Relaxed structures from a DFT study of one Ni atom on free-standing monolayer h-BN with a four-atom hole (one B and its three neighbours)

They can include metastable forms and reference structures, such as a clean host or a free molecule. Learned potentials proposed many of the starting structures, and made any amorphous part.

A slab (B35N33Ni), relaxed in r2SCAN+rVV10:
69
Lattice="14.9964 0 0 -7.4982 12.9873 0 0 0 14" pbc="T T F"
B 7.465 0.014 0.029
B 10.01 0.025 0.028
B 12.576 0.022 0.027
N 2.247 1.33 0.029
N 4.885 1.435 0.03
N 7.445 1.457 0.03
N 9.994 1.469 0.028
N 12.555 1.483 0.027
B 0.991 2.13 0.029
B 3.587 2.104 0.03
B -1.151 2.18 0.028
B 6.169 2.16 0.03
B 8.718 2.174 0.029
B 11.261 2.188 0.028
N -1.267 3.622 0.027
N 1.169 3.577 0.029
N 3.656 3.562 0.03
N 6.184 3.603 0.03
N 8.707 3.618 0.029
N 11.224 3.627 0.027
B 2.429 4.309 0.029
B 4.927 4.311 0.03
B 7.448 4.333 0.029
B 9.963 4.341 0.027
B 12.472 4.342 0.027
B -0.04 4.364 0.028
N -2.525 5.79 0.027
N -0.026 5.798 0.028
N 2.461 5.768 0.029
N 4.956 5.769 0.029
N 7.459 5.781 0.028
N 9.965 5.786 0.027
B -1.277 6.517 0.027
B 1.228 6.516 0.028
B 3.716 6.506 0.029
B 6.213 6.512 0.028
B 8.713 6.507 0.026
B 11.218 6.509 0.026
N -3.776 7.955 0.026
N -1.269 7.959 0.027
N 1.238 7.962 0.028
N 3.741 7.961 0.028
N 6.24 7.97 0.027
N 8.725 7.956 0.026
B -2.522 8.672 0.026
B -0.014 8.683 0.027
B 2.495 8.69 0.028
B 4.998 8.705 0.027
B 7.496 8.708 0.026
B 9.968 8.679 0.026
N -5.023 10.129 0.026
N -2.519 10.115 0.027
N -0.012 10.128 0.027
N 2.505 10.137 0.028
N 5.027 10.158 0.027
N 7.534 10.181 0.026
B -3.768 10.82 0.027
B -1.27 10.842 0.028
B -6.214 10.95 0.026
B 1.247 10.852 0.028
B 3.768 10.866 0.027
B 6.278 10.929 0.026
N -3.844 12.261 0.028
N -1.301 12.284 0.028
N 1.239 12.296 0.028
N 3.784 12.311 0.027
Ni 6.948 12.702 0.027
B -5.185 12.83 0.029
B -2.58 12.986 0.029

A slab (B35N33Ni, net moment 2 μB), relaxed in r2SCAN+rVV10:
69
Lattice="14.9964 0 0 -7.4982 12.9873 0 0 0 14" pbc="T T F"
B 2.38 0.012 0.017
B 4.945 0.016 0.017
B 7.49 0.004 0.019
N 12.707 1.321 0.017
N 7.51 1.447 0.019
N 10.07 1.425 0.019
N 2.401 1.474 0.018
N 4.961 1.459 0.018
B -1.034 2.121 0.017
B 11.368 2.094 0.017
B 1.11 2.17 0.018
B 3.694 2.178 0.019
B 6.237 2.164 0.019
B 8.786 2.151 0.019
N -1.211 3.567 0.016
N 1.225 3.612 0.017
N 3.731 3.618 0.021
N 6.248 3.609 0.021
N 8.77 3.594 0.019
N 11.298 3.553 0.017
B -2.471 4.3 0.016
B 2.483 4.332 0.022
B 4.992 4.332 0.022
B 7.507 4.323 0.02
B 10.028 4.302 0.017
B -0.001 4.354 0.018
N -2.503 5.758 0.016
N -0.015 5.788 0.021
N 2.484 5.779 0.026
N 4.99 5.776 0.025
N 7.496 5.771 0.019
N 9.999 5.759 0.016
B -1.269 6.507 0.019
B 1.236 6.507 0.025
B 3.737 6.5 0.026
B 6.242 6.497 0.022
B 8.742 6.503 0.017
B 11.239 6.497 0.015
N 1.227 7.949 0.026
N 3.734 7.946 0.027
N 6.23 7.946 0.02
N -3.783 7.952 0.014
N -1.28 7.952 0.019
N 8.714 7.96 0.016
B -2.536 8.681 0.016
B -0.028 8.673 0.022
B 2.48 8.662 0.026
B 4.987 8.67 0.022
B 7.459 8.699 0.017
B 9.956 8.696 0.014
N -5.069 10.149 0.014
N -2.546 10.127 0.015
N -0.029 10.118 0.021
N 2.477 10.105 0.024
N 4.982 10.119 0.018
N 7.421 10.171 0.017
B -1.288 10.842 0.017
B 1.228 10.832 0.022
B 3.726 10.811 0.02
B -3.809 10.856 0.014
B 6.173 10.941 0.018
B 8.677 10.92 0.016
N -3.825 12.301 0.015
N -1.28 12.286 0.017
N 1.26 12.274 0.02
N 3.802 12.251 0.019
Ni -6.99 12.694 0.02
B 5.144 12.821 0.018
B 2.539 12.976 0.019

A slab (B35N33Ni, net moment 2 μB), relaxed in r2SCAN+rVV10:
69
Lattice="14.9964 0 0 -7.4982 12.9873 0 0 0 14" pbc="T T F"
B 7.498 0.001 7.002
B 10.043 0.012 7.002
B 12.609 0.009 7.004
N 2.281 1.317 7.006
N 4.918 1.422 7.007
N 7.479 1.444 7.001
N 10.027 1.456 6.995
N 12.588 1.47 6.994
B 1.025 2.118 7.002
B 3.62 2.091 7.008
B 6.202 2.147 7.005
B -1.118 2.167 6.993
B 8.751 2.161 6.996
B 11.294 2.175 6.99
N 3.69 3.549 7.011
N -1.234 3.609 6.986
N 1.203 3.564 7.001
N 6.218 3.59 7.006
N 8.74 3.605 6.993
N 11.257 3.615 6.983
B -2.491 4.329 6.983
B 2.462 4.296 7.008
B 4.96 4.298 7.012
B 7.481 4.32 7
B 9.996 4.328 6.986
B -0.007 4.35 6.992
N -2.492 5.776 6.982
N 0.007 5.785 6.991
N 2.494 5.755 7.01
N 4.989 5.756 7.016
N 7.492 5.768 7.003
N 9.998 5.773 6.986
B -3.746 6.496 6.983
B -1.244 6.504 6.986
B 1.261 6.503 7.001
B 3.749 6.494 7.015
B 6.246 6.499 7.012
B 8.746 6.494 6.995
N -3.742 7.942 6.985
N -1.236 7.945 6.987
N 1.272 7.949 7.003
N 3.774 7.948 7.018
N 8.758 7.943 6.999
N 6.274 7.957 7.016
B -4.995 8.666 6.993
B -2.489 8.659 6.987
B 0.019 8.67 6.996
B 2.528 8.677 7.011
B 5.032 8.693 7.018
B 7.53 8.695 7.009
N -4.991 10.116 6.997
N -2.486 10.102 6.993
N 0.021 10.115 7
N 2.538 10.124 7.011
N 5.06 10.145 7.018
N 7.567 10.167 7.012
B -3.735 10.807 6.997
B -1.236 10.829 6.998
B 1.28 10.839 7.005
B -6.181 10.937 7.005
B 3.801 10.853 7.013
B 6.311 10.916 7.014
N -3.811 12.248 7.003
N -1.268 12.271 7.002
N 1.272 12.283 7.004
N 3.817 12.298 7.007
Ni 6.982 12.69 7.006
B -5.152 12.817 7.005
B -2.547 12.973 7.004

A slab (B35N33), relaxed in r2SCAN+rVV10:
68
Lattice="14.9964 0 0 -7.4982 12.9873 0 0 0 14" pbc="T T F"
B 4.925 0.006 0.029
B 7.466 0.014 0.029
B 10.006 0.006 0.028
N 2.231 1.321 0.029
N 12.7 1.321 0.027
N 4.894 1.443 0.03
N 10.037 1.443 0.028
N 7.466 1.458 0.03
B -1.035 2.14 0.028
B 0.969 2.139 0.029
B 3.58 2.099 0.03
B 11.351 2.1 0.028
B 6.182 2.167 0.03
B 8.749 2.167 0.029
N -1.252 3.587 0.027
N 1.186 3.586 0.029
N 3.668 3.566 0.03
N 6.202 3.614 0.03
N 8.729 3.614 0.029
N 11.263 3.566 0.027
B 2.439 4.311 0.029
B 4.939 4.319 0.03
B 7.465 4.343 0.029
B 9.992 4.32 0.027
B 12.492 4.311 0.027
B -0.033 4.351 0.028
N -2.53 5.77 0.027
N -0.033 5.787 0.028
N 2.464 5.77 0.029
N 4.967 5.785 0.029
N 7.465 5.802 0.028
N 9.964 5.786 0.027
B -1.286 6.504 0.027
B 1.22 6.504 0.028
B 3.716 6.507 0.029
B 6.222 6.543 0.028
B 8.708 6.543 0.026
B 11.215 6.508 0.026
N -1.286 7.949 0.027
N 1.22 7.949 0.028
N -3.795 7.961 0.026
N 3.729 7.961 0.028
N 6.24 8.02 0.027
N 8.691 8.02 0.026
B -2.537 8.671 0.026
B -0.033 8.672 0.027
B 2.472 8.671 0.028
B 4.98 8.711 0.027
B 9.951 8.712 0.026
B 7.465 8.83 0.026
N -2.531 10.115 0.027
N -0.033 10.119 0.027
N 2.466 10.115 0.028
N -5.047 10.159 0.026
N 4.981 10.159 0.027
N 7.465 10.386 0.026
B -3.775 10.833 0.027
B -1.284 10.842 0.028
B 1.219 10.842 0.028
B 3.71 10.833 0.027
B -6.192 11.07 0.026
B 6.126 11.07 0.026
N -3.827 12.271 0.028
N -1.298 12.286 0.028
N 1.232 12.286 0.028
N 3.762 12.271 0.027
B -5.189 12.807 0.029
B 5.124 12.807 0.027
